Relaxed structures from a DFT study of SiH3F adsorbed on Si-terminated NbSi2(10-12)

They can include metastable forms and reference structures, such as a clean host or a free molecule. Learned potentials proposed many of the starting structures, and made any amorphous part.

A slab (FH3Nb27Si61), relaxed in rev-vdW-DF2 with the first 45 atoms held:
92
Lattice="14.3393 0 0 -4.658 10.7008 0 0 0 25" pbc="T T F"
Si 10.837 1.617 6
Si 6.56 2.243 6.037
Si -0.275 5.184 6
Si 9.787 5.81 6.037
Si 2.952 8.751 6
Si -1.325 9.377 6.037
Si 13.782 0.504 6.487
Si 2.67 4.071 6.487
Si 5.897 7.638 6.487
Nb 8.364 0.541 6.881
Si 4.105 1.081 6.863
Nb 11.592 4.108 6.881
Si 7.332 4.648 6.863
Nb 0.479 7.674 6.881
Si 10.559 8.215 6.863
Nb 0.284 2.986 7.313
Nb 3.511 6.553 7.313
Nb 6.738 10.12 7.313
Nb 1.702 0.082 7.744
Nb 4.929 3.648 7.744
Nb 8.156 7.215 7.744
Si 9.119 3.031 7.763
Si -1.993 6.598 7.763
Si 1.234 10.165 7.763
Si 12.238 1.901 8.138
Si 1.126 5.468 8.138
Si 4.353 9.035 8.138
Si 6.803 2.023 8.588
Si 2.526 2.649 8.626
Si 10.03 5.59 8.588
Si 5.753 6.216 8.626
Si -1.082 9.157 8.588
Si 8.981 9.783 8.626
Si 9.748 0.911 9.076
Si -1.364 4.478 9.076
Si 1.863 8.045 9.076
Nb 4.331 0.947 9.47
Si 0.071 1.487 9.451
Nb 7.558 4.514 9.47
Si 3.298 5.054 9.451
Nb 10.785 8.081 9.47
Si 6.525 8.621 9.451
Nb 10.589 3.393 9.901
Nb -0.523 6.96 9.901
Nb 2.704 10.526 9.901
Nb 12.009 0.499 10.317
Si 5.078 3.419 10.318
Nb 0.892 4.058 10.311
Si 8.332 6.999 10.348
Nb 4.118 7.632 10.303
Si -2.802 10.56 10.325
Si 8.217 2.307 10.711
Si 0.332 9.447 10.701
Si 11.44 5.873 10.751
Si 12.836 3.072 11.173
Si 5.936 5.984 11.189
Si 1.731 6.63 11.165
Si 9.165 9.533 11.244
Si 4.948 10.204 11.185
Si 2.725 2.429 11.259
Si 5.7 1.327 11.713
Si 8.929 4.9 11.705
Si -2.172 8.456 11.696
Nb 0.302 1.382 12.04
Nb 3.535 4.945 12.036
Nb 6.745 8.516 12.036
Si 10.476 1.878 12.209
Si -0.634 5.447 12.199
Si 2.586 9.028 12.205
Nb 3.358 0.202 12.415
Nb 6.573 3.778 12.401
Nb 9.822 7.321 12.547
Nb 0.108 8.031 12.846
Nb 7.957 0.868 12.86
Si 1.162 3.807 12.949
Si 4.391 7.345 12.939
Si 12.257 0.193 12.966
Nb 11.182 4.467 12.961
Si 4.194 2.633 13.217
Si 7.289 6.213 13.181
Si -3.689 9.814 13.167
Si 8.871 3.226 13.527
Si 12.794 2.545 13.555
Si 1.731 6.193 13.564
Si -2.05 6.902 13.588
Si 4.88 9.7 13.583
Si 1.038 10.429 13.599
H 9.479 7.513 14.409
H 11.082 4.685 14.86
Si 10.178 6.074 14.938
F 8.872 5.485 15.723
H 10.985 6.694 16.029

A slab (FH3Nb27Si61), relaxed in rev-vdW-DF2 with the first 45 atoms held:
92
Lattice="14.3393 0 0 -4.658 10.7008 0 0 0 25" pbc="T T F"
Si 10.837 1.617 6
Si 6.56 2.243 6.037
Si -0.275 5.184 6
Si 9.787 5.81 6.037
Si 2.952 8.751 6
Si -1.325 9.377 6.037
Si 13.782 0.504 6.487
Si 2.67 4.071 6.487
Si 5.897 7.638 6.487
Nb 8.364 0.541 6.881
Si 4.105 1.081 6.863
Nb 11.592 4.108 6.881
Si 7.332 4.648 6.863
Nb 0.479 7.674 6.881
Si 10.559 8.215 6.863
Nb 0.284 2.986 7.313
Nb 3.511 6.553 7.313
Nb 6.738 10.12 7.313
Nb 1.702 0.082 7.744
Nb 4.929 3.648 7.744
Nb 8.156 7.215 7.744
Si 9.119 3.031 7.763
Si -1.993 6.598 7.763
Si 1.234 10.165 7.763
Si 12.238 1.901 8.138
Si 1.126 5.468 8.138
Si 4.353 9.035 8.138
Si 6.803 2.023 8.588
Si 2.526 2.649 8.626
Si 10.03 5.59 8.588
Si 5.753 6.216 8.626
Si -1.082 9.157 8.588
Si 8.981 9.783 8.626
Si 9.748 0.911 9.076
Si -1.364 4.478 9.076
Si 1.863 8.045 9.076
Nb 4.331 0.947 9.47
Si 0.071 1.487 9.451
Nb 7.558 4.514 9.47
Si 3.298 5.054 9.451
Nb 10.785 8.081 9.47
Si 6.525 8.621 9.451
Nb 10.589 3.393 9.901
Nb -0.523 6.96 9.901
Nb 2.704 10.526 9.901
Nb 12.009 0.502 10.329
Si 5.076 3.42 10.322
Nb 0.894 4.058 10.306
Si 8.308 6.999 10.318
Nb 4.118 7.627 10.311
Si -2.795 10.563 10.322
Si 8.21 2.295 10.706
Si 11.449 5.875 10.72
Si 0.332 9.436 10.714
Si 12.852 3.091 11.143
Si 5.954 6 11.238
Si 1.723 6.629 11.178
Si 9.182 9.564 11.243
Si 4.951 10.196 11.191
Si 2.73 2.431 11.261
Si 5.704 1.329 11.72
Si 8.939 4.913 11.698
Si -2.174 8.474 11.687
Nb 0.309 1.378 12.038
Nb 3.536 4.945 12.042
Nb 6.761 8.507 12.038
Si 10.443 1.877 12.186
Si -0.658 5.469 12.176
Si 2.569 9.025 12.212
Nb 3.357 0.204 12.412
Nb 6.573 3.789 12.412
Nb 9.808 7.346 12.399
Nb 7.966 0.859 12.864
Si 1.161 3.804 12.937
Nb 11.207 4.454 12.934
Nb 0.064 8.005 12.868
Si 12.277 0.143 12.975
Si 4.383 7.335 12.951
Si 4.198 2.631 13.221
Si 7.399 6.207 13.212
Si -3.69 9.769 13.206
Si 12.745 2.474 13.463
Si 8.847 3.235 13.519
Si 1.721 6.19 13.579
Si -2.214 6.883 13.604
Si 4.87 9.673 13.585
Si 1.024 10.418 13.603
H 9.958 4.053 14.431
Si 12.253 4.603 15.461
H -0.631 4.963 15.545
H 12.065 3.348 16.265
F 11.448 5.71 16.361
